Relaxed structures: amorphous SiO2/HfO2 with an oxide layer of 75% Ga and 25% Ce

Each slab has the added oxide between SiO2 below and HfO2 above. Learned potentials melted, quenched and relaxed it. DFT then relaxed only its middle, for up to 12 steps.

A slab (Ce2Ga6Hf24O109Si24), relaxed in r2SCAN:
165
Lattice="10.5 0 0 0 10.5 0 0 0 29" pbc="T T F"
O 1.109 0.936 5.343
O 3.78 10.468 5.264
O 6.567 9.819 5.523
O 9.047 0.356 5.553
O 8.426 7.992 5.681
Si 2.573 0.771 6.023
Si 8.095 9.594 6.055
Si 10.237 1.318 6.178
O 10.096 2.97 6.188
O 6.473 6.124 6.18
Si 5.128 10.182 6.188
O 3.135 2.263 6.362
O 8.878 5.301 6.427
Si 7.968 6.648 6.537
O 5.051 3.951 6.707
O 5.435 1.147 6.87
O 4.681 8.892 7.073
Si 4.541 2.48 7.158
Si 9.962 4.317 7.15
Si 5.628 5.337 7.33
O 0.673 5.413 7.429
O 2.347 10.496 7.459
O 10.433 0.871 7.732
O 8.275 9.634 7.668
O 2.32 7.533 7.848
O 4.578 6.407 7.938
O 7.896 7.128 8.106
Si 3.906 7.888 8.087
Si 0.96 6.769 8.323
O 10.276 7.886 8.311
O 6.603 4.826 8.529
Si 1.273 0.52 8.563
O 9.624 3.639 8.597
Si 8.754 8.41 8.619
O 4.354 2.448 8.764
O 1.786 1.914 9.185
O 2.683 4.335 9.433
O 4.268 8.353 9.547
Si 3.057 2.77 9.643
O 1.185 9.961 9.762
O 1.293 6.463 9.896
Si 6.757 4.547 10.126
Si 9.464 3.85 10.194
O 8.483 8.824 10.168
O 6.632 2.971 10.494
O 8.305 4.964 10.462
Si 1.712 5.053 10.497
O 0.37 4.276 10.818
O 9.123 2.509 10.99
O 5.685 5.333 11.079
Si 4.572 8.748 11.051
O 3.249 2.566 11.231
O 7.542 0.602 11.263
O 6.104 9.07 11.29
Si 1.775 9.81 11.272
O 3.42 9.856 11.307
Si 7.666 9.523 11.418
Si 7.624 2.175 11.552
O 1.249 8.378 11.819
O 2.472 4.987 11.978
O 4.374 7.379 11.978
O 1.22 0.519 12.154
Si 5.481 6.197 12.438
Si 2.72 3.394 12.514
O 8.267 9.15 12.894
O 7.31 2.68 13.022
O 6.897 6.65 12.981
O 1.32 2.896 13.132
Ce 2.299 7.347 13.273
Si 0.785 1.404 13.428
O 3.835 3.205 13.629
O 9.688 1.275 13.677
O 4.613 5.592 13.707
O 3.049 9.083 13.726
Ga 7.245 8.049 14.053
Si 4.552 4.219 14.666
O 0.947 6.045 14.723
O 5.83 8.902 14.687
O 1.338 0.773 14.824
Ga 7.43 2.784 14.838
O 0.549 8.755 14.989
Ce 9.342 10.278 15.114
O 5.866 3.647 15.279
O 7.424 0.861 15.377
O 8.528 7.927 15.475
Hf 2.499 9.767 15.524
Ga 10.235 7.168 15.574
O 8.572 3.836 15.779
O 3.47 4.561 15.858
Ga 2.307 5.953 15.941
Ga 5.938 10.194 15.925
O 4.145 0.363 16.041
O 2.977 7.692 16.001
O 10.128 6.752 17.361
O 6.854 9.353 17.395
O 1.838 9.858 17.443
O 9.498 9.866 17.614
Hf 8.468 4.027 17.732
O 2.055 5.848 17.723
O 7.386 2.305 17.75
O 2.167 2.564 17.755
O 7.574 6.038 17.756
O 9.873 2.412 17.864
O 4.645 2.537 17.865
O 4.617 6.015 17.888
Hf 8.367 7.894 17.913
Hf 3.366 0.886 18.1
O 4.314 9.448 18.056
Hf 3.398 4.194 18.185
Hf 3.404 7.678 18.152
Ga 8.623 0.967 18.369
Hf 0.609 6.097 19.217
Hf 0.616 9.638 19.174
Hf 6.037 2.451 19.306
Hf 0.778 2.571 19.264
Hf 6.091 5.981 19.285
O 1.812 7.882 19.338
Hf 5.907 9.5 19.313
O 7.1 4.197 19.374
O 9.83 4.493 19.426
O 7.139 0.619 19.511
O 1.865 0.761 19.526
O 7.113 7.838 19.488
O 1.88 4.33 19.586
O 9.771 7.857 19.612
O 4.605 0.801 19.752
O 9.871 0.762 19.792
O 4.628 4.271 19.786
O 4.62 7.698 19.801
O 0.491 2.543 21.396
O 5.744 2.543 21.402
O 0.494 6.039 21.394
O 5.743 6.044 21.403
O 0.493 9.54 21.396
O 5.747 9.54 21.401
O 3.219 2.545 21.598
O 8.464 2.544 21.59
O 3.217 6.046 21.597
O 8.466 6.046 21.589
O 3.216 9.547 21.598
O 8.468 9.544 21.59
Hf 4.332 0.795 21.889
Hf 9.582 0.795 21.878
Hf 4.333 4.297 21.887
Hf 9.581 4.295 21.876
Hf 4.33 7.797 21.888
Hf 9.583 7.795 21.877
Hf 1.745 2.544 22.982
Hf 6.998 2.542 22.984
Hf 1.744 6.042 22.983
Hf 7 6.045 22.984
Hf 1.743 9.543 22.984
Hf 7 9.541 22.984
O 0.452 0.794 23.351
O 2.892 0.795 23.413
O 5.706 0.793 23.359
O 8.148 0.793 23.405
O 0.451 4.295 23.35
O 2.893 4.295 23.41
O 5.705 4.297 23.359
O 8.146 4.295 23.402
O 0.451 7.794 23.351
O 2.891 7.795 23.411
O 5.704 7.799 23.358
O 8.148 7.793 23.407

A slab (Ce2Ga6Hf24O109Si24), relaxed in r2SCAN:
165
Lattice="10.5 0 0 0 10.5 0 0 0 29" pbc="T T F"
O 0.8 4.905 5.367
O 2.121 7.28 5.35
O 0.813 2.128 5.712
O 10.127 7.461 5.721
O 3.674 9.359 5.656
O 4.831 1.484 5.76
O 3.021 3.514 5.827
Si 0.868 6.426 5.934
O 6.137 9.443 5.991
Si 1.425 3.586 6.115
O 0.05 10.174 6.125
Si 4.831 10.38 6.234
Si 3.241 7.932 6.322
Si 4.372 2.923 6.516
O 5.405 4.219 6.5
O 4.287 6.705 6.507
O 6.742 6.724 6.743
Si 9.913 8.779 6.675
Si 0.687 0.964 6.862
O 8.355 8.876 6.905
Si 6.857 8.357 6.987
Si 5.452 5.758 7.114
O 2.126 0.716 7.604
O 1.055 6.288 7.553
O 1.073 3.748 7.69
O 2.691 8.242 7.84
O 4.603 10.493 7.827
O 10.264 1.556 8.085
O 4.023 2.496 8.059
O 0.096 8.623 8.137
Si 1.317 7.613 8.443
Si 3.498 0.993 8.457
O 6.269 8.581 8.473
O 5.309 5.519 8.72
Si 0.381 2.865 8.845
O 7.133 3.827 9.56
O 9.768 3.661 9.714
Si 6.447 5.267 9.844
O 1.643 2.616 9.88
O 7.806 6.262 9.875
O 1.336 7.021 9.925
O 3.273 0.556 10
Si 5.939 9.092 9.967
O 6.343 0.118 10.283
O 4.386 8.783 10.4
Si 8.375 3.364 10.517
O 8.321 1.755 10.629
O 9.632 8.002 11.018
O 6.938 8.365 11.023
O 1.637 9.217 11.042
Si 3.196 9.752 10.965
Si 8.15 7.303 11.069
O 5.699 5.405 11.246
Si 0.747 7.854 11.163
Si 7.168 0.956 11.413
Si 1.995 3.015 11.4
O 2.054 4.639 11.639
O 6.023 1.984 11.929
O 3.409 2.479 11.994
O 8.18 4.036 11.99
O 0.701 2.433 12.242
O 1.062 7.019 12.52
O 3.463 10.033 12.531
O 7.914 6.708 12.577
O 7.923 0.249 12.671
Ga 6.726 4.976 12.681
Si 4.782 2.379 12.864
Si 1.611 5.533 12.908
O 5.229 3.811 13.512
O 5.654 9.142 13.645
Si 0.469 3.006 13.736
O 0.445 4.662 13.654
Ga 6.784 7.759 13.668
Si 4.403 10.114 13.848
O 2.836 5.892 13.934
O 4.693 1.217 14.027
O 6.008 6.107 14.105
Hf 8.784 0.104 14.464
O 1.766 2.511 14.537
O 9.564 2.586 14.511
Ga 4.46 5.176 14.634
O 8.274 8.543 14.619
O 3.61 9.656 15.211
O 0.046 10.399 15.481
O 0.429 7.329 15.648
Ce 2.429 7.666 15.591
O 7.551 0.482 15.799
Ga 9.389 3.909 15.831
O 8.421 5.48 15.886
O 3.813 4.066 15.988
Hf 8.982 7.416 16.115
Ga 2.169 3.163 16.153
O 4.1 6.579 16.195
O 0.605 4.292 16.391
O 2.123 1.438 17.186
Hf 0.473 0.008 17.383
Ce 4.115 0.204 17.381
O 7.287 7.279 17.412
O 5.862 1.553 17.51
O 9.368 8.986 17.496
O 2.245 9.188 17.522
O 8.819 3.609 17.584
O 5.834 9.424 17.647
O 9.329 1.088 17.708
Hf 7.454 0.242 17.793
O 5.888 4.454 17.82
Hf 3.965 5.194 17.826
O 2.389 3.896 17.965
Ga 0.71 5.11 18.07
Hf 7.706 5.32 18.082
O 2.046 6.431 18.052
O 9.72 6.287 18.171
O 4.365 6.846 18.983
Hf 6.007 7.987 19.124
O 4.03 1.518 19.217
Hf 9.306 2.488 19.221
Hf 5.824 2.797 19.171
Hf 2.522 8.052 19.217
O 0.623 1.327 19.348
Hf 2.264 2.442 19.302
Hf 9.187 7.942 19.267
O 7.496 1.513 19.421
O 0.446 4.007 19.602
O 0.588 8.829 19.616
O 4.085 9.277 19.636
O 7.654 9.327 19.587
O 7.621 4 19.716
O 4.154 4.062 19.695
O 7.536 6.67 19.715
O 2.343 2.849 21.315
O 9.342 2.845 21.319
O 5.84 2.851 21.317
O 2.342 8.097 21.331
O 5.841 8.098 21.331
O 9.341 8.095 21.329
O 2.343 0.123 21.518
O 5.845 0.123 21.52
O 9.343 0.118 21.523
O 2.342 5.375 21.516
O 5.848 5.375 21.52
O 9.345 5.373 21.516
Hf 0.593 4.261 21.801
Hf 4.093 4.263 21.801
Hf 7.595 4.261 21.804
Hf 0.594 9.509 21.814
Hf 4.093 9.511 21.814
Hf 7.592 9.509 21.816
Hf 2.344 1.6 22.9
Hf 5.844 1.599 22.901
Hf 9.344 1.595 22.903
Hf 2.344 6.842 22.91
Hf 5.845 6.844 22.912
Hf 9.345 6.841 22.91
O 7.594 0.45 23.336
O 0.594 0.451 23.333
O 4.094 0.452 23.331
O 0.596 2.89 23.271
O 4.09 2.891 23.272
O 7.589 2.888 23.273
O 0.593 5.695 23.332
O 4.093 5.696 23.33
O 7.599 5.695 23.334
O 0.594 8.136 23.286
O 4.092 8.137 23.286
O 7.589 8.135 23.288

A slab (Ce2Ga6Hf24O109Si24), relaxed in r2SCAN:
165
Lattice="10.5 0 0 0 10.5 0 0 0 29" pbc="T T F"
O 8.537 1.519 5.366
O 7.627 9.33 5.403
O 7.318 6.586 5.468
O 8.149 4.062 5.641
O 9.685 7.836 5.598
O 0.241 3.421 5.709
O 1.026 5.926 5.872
Si 9.214 2.897 6.025
O 5.529 4.662 6.013
Si 8.112 7.9 6.033
Si 7.677 0.293 6.097
Si 7.079 5.138 6.203
O 2.837 4.144 6.26
O 6.146 0.677 6.53
Si 1.261 4.443 6.51
Si 0.442 7.311 6.451
O 1.574 8.473 6.717
Si 4.309 4.074 6.939
O 4.557 2.524 7.251
O 8.451 0.153 7.515
O 9.367 2.627 7.623
O 7.882 7.853 7.654
Si 5.653 1.527 7.85
O 7.405 5.312 7.795
O 10.353 6.924 7.902
O 3.285 7.091 8.015
O 0.984 4.418 8.13
Si 2.449 8.462 8.101
Si 8.473 1.536 8.383
O 4.376 4.827 8.373
O 3.362 9.729 8.448
O 7.002 2.208 8.453
Si 7.291 6.694 8.643
O 5.745 7.101 8.791
Si 4.351 6.326 8.949
O 5.277 0.626 9.097
O 1.442 8.354 9.372
Si 0.282 7.244 9.474
Si 3.9 0.108 9.703
Si 0.946 4.324 9.72
O 9.14 1.189 9.799
O 7.904 6.266 10.067
O 3.033 1.381 10.178
O 2.385 3.87 10.215
O 0.712 5.851 10.197
O 3.741 6.525 10.424
O 10.367 3.407 10.523
O 9.763 7.831 10.597
Si 9.29 2.268 10.986
Si 3.285 2.796 10.994
O 4.797 3.35 11
O 4.33 9.8 11.045
O 7.88 2.928 11.301
Si 8.66 6.904 11.359
Ga 6.245 2.986 12.018
Si 3.656 6.691 12.021
O 7.605 7.926 12.049
O 9.837 1.44 12.299
O 2.639 2.624 12.491
O 9.182 5.857 12.49
O 5.223 6.723 12.466
Si 4.716 10.35 12.515
O 2.925 5.373 12.601
O 2.873 7.967 12.623
O 5.264 1.365 12.655
Si 6.327 7.746 12.989
O 5.669 9.223 13.193
O 6.684 4.364 13.268
Ce 1.276 4.551 13.522
O 3.406 10.497 13.521
Si 9.293 1.797 13.779
O 7.683 1.622 13.879
Ga 8.431 4.883 13.94
O 9.633 3.369 13.991
Ga 2.723 8.872 14.185
Hf 3.548 2.01 14.266
O 6.77 7.303 14.491
O 2.111 3.371 14.847
O 9.93 0.776 14.902
O 5.429 2.656 14.932
Ga 5.804 4.545 14.919
O 1.642 6.54 14.894
O 1.216 9.282 15.142
Si 6.704 1.631 15.187
O 4.235 5.204 15.269
O 9.62 5.64 15.289
O 6.079 0.169 15.364
O 3.844 8.256 15.558
O 7.436 4.68 15.709
Ga 0.115 7.112 15.709
Si 10.425 9.988 15.747
O 3.105 1.209 15.941
Ga 3.213 6.463 15.926
O 9.434 8.648 15.873
Ce 6.061 8.67 15.984
O 7.61 2.074 16.429
Hf 8.705 5.095 17.19
O 10.34 10.454 17.361
O 7.704 6.908 17.49
O 5.169 7.243 17.541
O 4.766 2.935 17.634
O 10.275 6.742 17.588
O 2.466 6.86 17.56
O 9.76 3.301 17.706
O 4.971 10.064 17.726
O 7.737 10.079 17.675
Hf 3.634 1.304 17.817
Hf 8.772 1.459 17.904
O 2.42 10.047 17.86
Hf 8.848 8.432 18.088
Hf 3.533 8.45 18.226
O 7.244 4.705 18.607
O 1.982 1.737 18.957
O 2.008 4.737 19.06
Hf 6.238 6.609 19.122
O 7.286 1.629 19.195
Hf 5.87 3.285 19.173
Hf 1.119 6.489 19.203
Hf 0.691 3.329 19.257
Hf 6.275 10.226 19.273
Hf 1.019 10.253 19.253
O 7.353 8.392 19.485
O 10.038 1.357 19.643
O 2.065 8.34 19.621
O 10.08 8.679 19.611
O 4.8 1.336 19.698
O 4.968 5.057 19.719
O 10.058 5.082 19.713
O 4.854 8.466 19.757
O 6.004 3.222 21.333
O 6.002 6.726 21.335
O 6.002 10.233 21.331
O 0.757 3.217 21.353
O 0.755 6.722 21.356
O 0.756 10.224 21.355
O 3.475 3.224 21.537
O 8.729 3.219 21.541
O 3.473 6.726 21.533
O 8.73 6.723 21.543
O 3.473 10.225 21.535
O 8.729 10.222 21.539
Hf 4.592 1.475 21.816
Hf 9.847 1.471 21.835
Hf 4.591 4.975 21.816
Hf 9.844 4.971 21.838
Hf 4.59 8.477 21.814
Hf 9.845 8.473 21.838
Hf 2.011 3.221 22.935
Hf 7.252 3.22 22.922
Hf 2.012 6.723 22.936
Hf 7.253 6.723 22.922
Hf 2.011 10.223 22.936
Hf 7.253 10.224 22.92
O 0.716 1.475 23.313
O 5.96 1.479 23.292
O 0.715 4.972 23.312
O 5.959 4.977 23.289
O 0.716 8.474 23.313
O 5.96 8.482 23.285
O 3.161 1.472 23.353
O 8.402 1.47 23.354
O 3.159 4.975 23.351
O 8.399 4.97 23.353
O 3.16 8.473 23.352
O 8.4 8.474 23.355

A slab (Ce2Ga6Hf24O109Si24), relaxed in r2SCAN:
165
Lattice="10.5 0 0 0 10.5 0 0 0 29" pbc="T T F"
O 0.289 7.352 5.465
O 8.168 8.371 5.464
O 7.539 0.433 5.623
O 5.524 9.154 5.595
O 8.546 5.795 5.673
O 2.95 8.216 5.67
O 7.878 3.098 5.999
Si 9.219 7.242 5.998
Si 7.068 9.426 6.065
O 3.415 0.221 6.326
Si 4.06 9.236 6.324
O 9.895 1.526 6.392
O 10.325 4.081 6.37
Si 1.636 7.568 6.391
Si 8.265 1.59 6.5
O 1.94 2.366 6.519
Si 8.732 4.411 6.492
Si 0.412 2.685 6.935
O 2.099 6.208 7.164
Si 2.875 1.327 7.369
O 9.375 7.399 7.615
O 1.203 8.597 7.581
O 7.112 9.356 7.697
O 4.313 8.902 7.876
O 4.19 2.051 8.015
O 8.316 4.594 8.036
O 7.849 1.303 8.079
O 9.588 9.929 8.329
Si 10.303 8.498 8.379
O 1.874 0.763 8.559
O 0.317 2.795 8.564
O 5.764 4.244 8.565
O 3.12 4.274 8.589
Si 2.657 5.803 8.639
Si 8.041 10.284 8.665
Si 4.426 3.384 8.918
O 3.954 6.67 9.095
Si 7.231 4.475 9.201
Si 4.193 8.273 9.351
Si 0.978 1.698 9.579
O 1.371 5.823 9.622
O 10.487 8.047 9.923
O 7.387 5.888 9.999
O 5.501 8.628 10.244
O 2.931 8.847 10.201
O 7.571 10.204 10.186
O 7.58 3.319 10.305
O 4.633 3.084 10.474
O 10.472 0.906 10.604
O 2.001 2.463 10.565
Si 0.536 6.712 10.655
Si 6.21 9.875 11.009
O 5.191 0.629 11.09
O 9.771 5.943 11.299
Si 8.14 6.053 11.416
Si 4.905 2.097 11.713
O 1.703 7.168 11.757
Si 2.445 8.706 11.75
Si 7.59 3.308 11.934
O 7.732 7.435 12.055
O 1.31 9.767 12.085
Si 0.236 0.475 12.188
Si 2.119 2.73 12.158
O 7.528 4.897 12.401
O 6.203 2.66 12.525
O 1.755 4.236 12.502
O 6.67 9.63 12.54
O 3.586 2.204 12.633
O 8.864 2.695 12.613
O 3.636 8.696 12.785
O 1.014 1.767 12.893
Ga 2.583 5.734 13.026
O 4.375 5.477 13.142
O 9.566 0.107 13.203
Si 7.224 8.306 13.304
O 5.932 7.786 14.13
Ga 4.669 9.251 14.197
O 1.685 6.583 14.318
O 8.479 8.426 14.311
O 5.184 0.465 14.469
Ce 9.754 2.636 14.644
Ce 5.848 5.289 14.609
Ga 9.364 9.992 15.027
O 7.802 5.864 15.179
O 10.284 0.99 15.645
O 0.342 4.1 15.619
Ga 8.963 7.207 15.721
O 3.74 8.806 15.712
Hf 6.111 1.463 15.828
O 7.599 3.036 15.803
O 4.179 5.787 15.89
Hf 2.696 7.066 15.854
O 10.435 8.596 15.905
O 7.664 10.483 15.941
O 4.889 3.091 16.156
O 8.337 7.831 17.289
O 9.307 5.578 17.419
O 2.175 5.655 17.379
O 5.551 0.418 17.49
O 2.203 8.152 17.512
Hf 3.978 4.193 17.606
Hf 7.705 4.168 17.6
Hf 0.512 4.374 17.569
O 5.919 5.169 17.642
O 5.669 8.265 17.571
Ga 0.526 9.36 17.588
O 2.093 0.069 17.654
Hf 3.915 9.37 17.828
Hf 7.328 9.489 17.804
O 2.07 3.123 17.918
O 9.353 10.226 17.99
O 9.59 3.042 18.082
O 7.191 2.553 18.647
O 4.28 2.66 18.91
Hf 2.379 1.483 19.035
Hf 5.746 6.803 19.036
Hf 9.073 6.919 19.048
O 0.309 8.048 19.017
Hf 9.109 1.374 19.073
Hf 2.132 6.85 19.105
Ga 5.701 1.506 19.21
O 3.922 7.958 19.295
O 3.924 5.45 19.404
O 3.982 0.191 19.509
O 7.327 0.245 19.509
O 7.586 5.424 19.479
O 0.514 5.457 19.484
O 7.393 8.033 19.48
O 0.505 0.849 19.597
O 2.212 1.422 21.174
O 5.708 1.418 21.173
O 9.211 1.416 21.172
O 2.204 6.67 21.168
O 5.711 6.667 21.17
O 9.213 6.667 21.17
O 2.21 4.143 21.364
O 5.711 4.142 21.364
O 9.211 4.138 21.36
O 2.211 9.395 21.365
O 5.71 9.392 21.362
O 9.211 9.391 21.361
Hf 0.462 0.011 21.655
Hf 3.962 0.012 21.657
Hf 7.461 0.009 21.655
Hf 0.46 5.261 21.652
Hf 3.96 5.259 21.652
Hf 7.462 5.258 21.653
Hf 2.21 2.676 22.757
Hf 5.71 2.674 22.756
Hf 9.211 2.675 22.755
Hf 2.209 7.924 22.753
Hf 5.71 7.924 22.752
Hf 9.211 7.923 22.753
O 0.461 1.384 23.128
O 3.961 1.384 23.129
O 7.46 1.383 23.124
O 0.46 6.633 23.126
O 3.957 6.634 23.12
O 7.462 6.633 23.122
O 0.458 3.825 23.182
O 3.96 3.826 23.182
O 7.462 3.825 23.183
O 0.459 9.075 23.182
O 3.961 9.074 23.182
O 7.46 9.074 23.181

A slab (Ce2Ga6Hf24O109Si24), relaxed in r2SCAN:
165
Lattice="10.5 0 0 0 10.5 0 0 0 29" pbc="T T F"
O 8.62 4.161 5.29
O 0.747 5.16 5.448
O 5.714 4.137 5.482
O 2.702 7.331 5.575
O 5.277 7.773 5.762
O 3.892 2.138 5.91
O 7.341 6.293 5.899
Si 7.195 4.681 5.96
Si 10.064 4.243 6.109
O 3.81 9.864 6.087
O 3.202 4.806 6.198
Si 2.022 5.938 6.165
Si 4.367 3.67 6.332
Si 3.845 8.242 6.33
O 0.061 2.708 6.459
O 7.486 8.92 6.548
Si 6.628 7.547 6.615
O 9.301 0.423 6.728
Si 3.911 0.792 6.868
Si 8.727 9.537 7.379
O 7.202 4.192 7.498
O 1.394 6.51 7.547
O 9.757 8.275 7.461
Si 9.943 1.676 7.583
O 9.688 4.899 7.561
O 2.667 0.768 7.878
O 5.21 1.019 7.864
O 4.679 3.568 7.922
O 3.847 7.892 7.934
O 6.277 7.185 8.182
Si 0.535 7.675 8.268
Si 8.517 4.153 8.418
O 8.979 2.593 8.534
O 1.433 8.998 8.511
O 0.371 0.977 8.714
O 8.257 10.079 8.829
Si 1.675 0.043 8.915
Si 5.148 2.332 8.85
Si 4.896 7.31 9.04
O 10.439 6.964 9.599
O 6.485 2.646 9.733
O 3.841 6.275 9.779
O 8.148 4.703 9.873
O 3.955 2.232 9.993
O 2.301 0.198 10.409
O 5.507 8.017 10.357
Si 8.715 10.085 10.404
O 4.959 0.019 10.476
O 9.172 1.053 10.811
Si 7.126 3.764 10.759
O 9.982 9.141 10.818
Si 3.679 0.929 10.916
Si 0.155 7.668 11.037
O 1.956 4.94 11.114
Si 2.878 6.3 11.119
Si 5.802 9.358 11.171
O 1.776 7.545 11.259
O 7.393 9.683 11.281
O 5.964 4.621 11.408
O 0.313 2.893 11.762
O 8.088 3.117 11.904
Si 9.38 2.135 11.966
Si 1.346 4.029 12.308
O 9.838 7.009 12.278
Ga 5.584 6.014 12.448
O 3.829 6.399 12.411
O 3.697 1.106 12.524
O 5.221 9.196 12.666
O 6.934 7.114 13.036
O 2.523 3.534 13.27
O 0.479 4.92 13.338
O 9.325 1.316 13.356
Si 10.086 6.191 13.644
Ga 3.501 2.205 13.914
Ga 6.257 9.757 13.938
O 5.6 5.292 14.329
O 8.777 5.567 14.444
O 6.442 0.893 14.556
O 0.307 7.113 14.766
Hf 6.979 6.63 14.919
Ga 9.507 1.434 15.081
O 4.567 2.916 15.246
O 6.253 8.551 15.302
O 2.168 1.685 15.403
O 0.18 0.019 15.625
O 10.08 3.136 15.627
O 3.285 6.96 15.722
Hf 4.246 4.972 15.773
O 2.879 9.624 15.764
O 2.257 4.761 15.923
Si 1.766 0.217 16.051
Ga 1.348 3.232 16.148
Ga 9.153 4.685 16.24
Hf 1.387 6.827 16.359
Hf 4.481 8.459 16.401
O 8.409 0.941 16.485
Ce 6.222 1.67 16.466
O 5.524 6.435 16.63
O 8 6.076 16.717
O 0.111 5.372 17.174
O 5.157 10.433 17.15
O 0.688 8.489 17.407
O 7.955 3.704 17.547
O 4.949 4.098 17.585
Hf 9.735 10.221 17.603
O 1.452 0.437 17.666
O 8.369 8.894 17.743
O 1.295 3.146 18.017
Hf 6.635 5.39 18.013
O 4.298 8.324 18.297
O 2.091 6.544 18.498
O 6.365 1.795 18.82
O 9.62 1.366 18.931
Hf 0.9 4.998 19.004
O 3.707 1.44 19.147
Hf 4.791 10.024 19.142
Hf 8.211 2.722 19.334
O 6.955 6.699 19.345
Hf 1.277 8.191 19.332
Hf 4.677 3.155 19.386
Ce 1.496 1.568 19.486
O 10.176 6.793 19.547
Hf 8.412 7.94 19.453
O 6.487 4.126 19.839
O 10.122 9.446 19.756
O 9.83 4.022 19.87
O 2.868 4.076 19.863
O 6.534 9.502 19.916
O 2.736 9.64 19.905
O 1.205 2.9 21.51
O 4.704 2.905 21.508
O 8.212 2.9 21.51
O 1.208 8.149 21.518
O 8.216 8.149 21.518
O 4.707 8.154 21.515
O 1.204 0.177 21.713
O 4.706 0.179 21.707
O 8.208 0.176 21.712
O 1.207 5.428 21.711
O 4.708 5.432 21.703
O 8.209 5.429 21.707
Hf 2.958 4.317 21.991
Hf 6.457 4.319 21.991
Hf 9.958 4.315 21.995
Hf 2.954 9.566 22
Hf 6.456 9.567 21.999
Hf 9.958 9.564 22.004
Hf 1.205 1.655 23.098
Hf 4.705 1.655 23.092
Hf 8.206 1.652 23.096
Hf 1.208 6.901 23.102
Hf 4.709 6.902 23.097
Hf 8.211 6.899 23.101
O 2.956 0.509 23.522
O 6.454 0.509 23.52
O 9.954 0.507 23.526
O 6.454 2.949 23.462
O 9.955 2.948 23.471
O 2.954 2.95 23.466
O 2.961 5.755 23.519
O 6.458 5.755 23.518
O 9.957 5.754 23.523
O 2.956 8.198 23.474
O 6.459 8.197 23.471
O 9.961 8.196 23.48
